Relaxed surfaces of CaSr2Ti3Sb6Pd6 (P-3m1)

Miller indices refer to the conventional cell with roughly a = 4.4 Å, c = 22.9 Å. A slab's termination, or an adsorbate's site, needn't be the most stable one. Unless it was free, the lattice is the bulk crystal's, which may come from another functional.

A (0001) slab (1 Ca, 6 Pd, 6 Sb, 2 Sr and 3 Ti atoms, net moment 2.3 μB), relaxed in r2SCAN with the first 9 atoms held:
18
Lattice="4.5473 0 0 -2.2737 3.9381 0 0 0 35.5844" pbc="T T F"
Pd 0 2.625 12.372
Sb 2.274 1.313 12.89
Sr 0 0 14.987
Sb 0 2.625 17.069
Pd 2.274 1.313 17.6
Ti 0 0 18.734
Pd 0 2.625 19.867
Sb 2.274 1.313 20.398
Sr 0 0 22.48
Ca 0 0 7.888
Sb 0 2.625 9.46
Pd 2.274 1.313 10.099
Ti 0 0 11.245
Sb 0 2.625 24.634
Pd 2.274 1.313 25.135
Ti 0 0 26.363
Pd 0 2.625 27.324
Sb 2.274 1.313 27.929

A (01-16) slab (4 Ca, 24 Pd, 24 Sb, 8 Sr and 12 Ti atoms, net moment 6 μB), relaxed in r2SCAN with the first 36 atoms held:
72
Lattice="4.5473 0 0 0 32.3306 0 0 0 24.8381" pbc="T T F"
Sb 0 15.357 10.388
Sb 0 4.476 10.5
Sb 0 25.941 10.595
Pd 2.274 16.67 10.906
Pd 2.274 5.798 11.008
Sr 2.274 12.966 11.025
Ti 0 18.4 10.976
Pd 2.274 20.148 11.028
Sr 2.274 2.096 11.125
Ti 0 7.531 11.075
Pd 2.274 9.264 11.142
Ca 2.274 23.696 11.075
Pd 2.274 27.245 11.122
Ti 0 28.992 11.174
Pd 2.274 30.722 11.245
Sb 0 21.452 11.555
Sb 0 10.586 11.65
Sb 0 32.035 11.762
Sb 2.274 18.235 13.076
Sb 2.274 7.354 13.188
Sb 2.274 28.819 13.283
Pd 0 19.548 13.593
Pd 0 8.676 13.696
Sr 0 15.844 13.713
Ti 2.274 21.279 13.664
Pd 0 23.026 13.716
Sr 0 4.974 13.813
Ti 2.274 10.409 13.763
Pd 0 12.142 13.83
Ca 0 26.574 13.763
Pd 0 30.123 13.81
Pd 0 1.27 13.933
Ti 2.274 31.87 13.862
Sb 2.274 24.33 14.243
Sb 2.274 13.464 14.338
Sb 2.274 2.583 14.45
Sb 2.274 12.885 7.575
Sb 2.274 2.005 7.677
Sb 2.274 23.506 7.754
Pd 0 14.245 8.085
Pd 0 3.363 8.196
Sr 0 10.382 8.327
Pd 0 24.856 8.271
Ti 2.274 15.611 8.375
Pd 0 17.117 8.385
Ca 0 21.224 8.441
Sr 0 31.843 8.432
Ti 2.274 4.732 8.48
Pd 0 6.236 8.492
Ti 2.274 26.215 8.576
Pd 0 27.71 8.592
Sb 2.274 18.6 8.734
Sb 2.274 7.715 8.824
Sb 2.274 29.179 8.935
Sb 0 21.092 15.903
Sb 0 10.224 16.014
Sb 0 31.671 16.104
Pd 2.274 22.56 16.246
Pd 2.274 11.704 16.347
Ti 0 24.056 16.262
Ti 0 13.208 16.358
Sr 2.274 18.427 16.406
Ca 2.274 29.047 16.397
Pd 2.274 0.823 16.453
Ti 0 2.329 16.463
Sr 2.274 7.558 16.511
Pd 2.274 14.577 16.642
Pd 2.274 25.415 16.567
Pd 2.274 3.695 16.753
Sb 0 26.765 17.085
Sb 0 15.935 17.161
Sb 0 5.055 17.264
